Relaxed structures from a DFT study of Si3Ge (P-4m2) with Sb on 12.5% of the Ge sites (1.5×10²¹ cm⁻³); ordered alloy, periodic array of neutral dopants, at the undoped r2SCAN lattice

They can include metastable forms, forms that only their symmetry keeps from distorting, and reference structures, such as a clean host or a free molecule. Many lattices were held, and may come from another functional.

A doped cell (Ge7Si24Sb), relaxed in r2SCAN on the undoped crystal's lattice:
{"group": "I-42m", "cell": {"a": 10.99, "c": 10.985}, "sites": [["Ge", "2b", 0, 0, 0.5], ["Ge", "4c", 0, 0.5, 0], ["Ge", "8i", 0.248, 0.248, 0.4985], ["Sb", "2a", 0, 0, 0], ["Si", "8i", 0.1242, 0.1242, 0.6277], ["Si", "8i", 0.1337, 0.1337, 0.1369], ["Si", "16j", 0.0012, 0.2521, 0.7477], ["Si", "16j", 0.124, 0.3753, 0.8727]]}
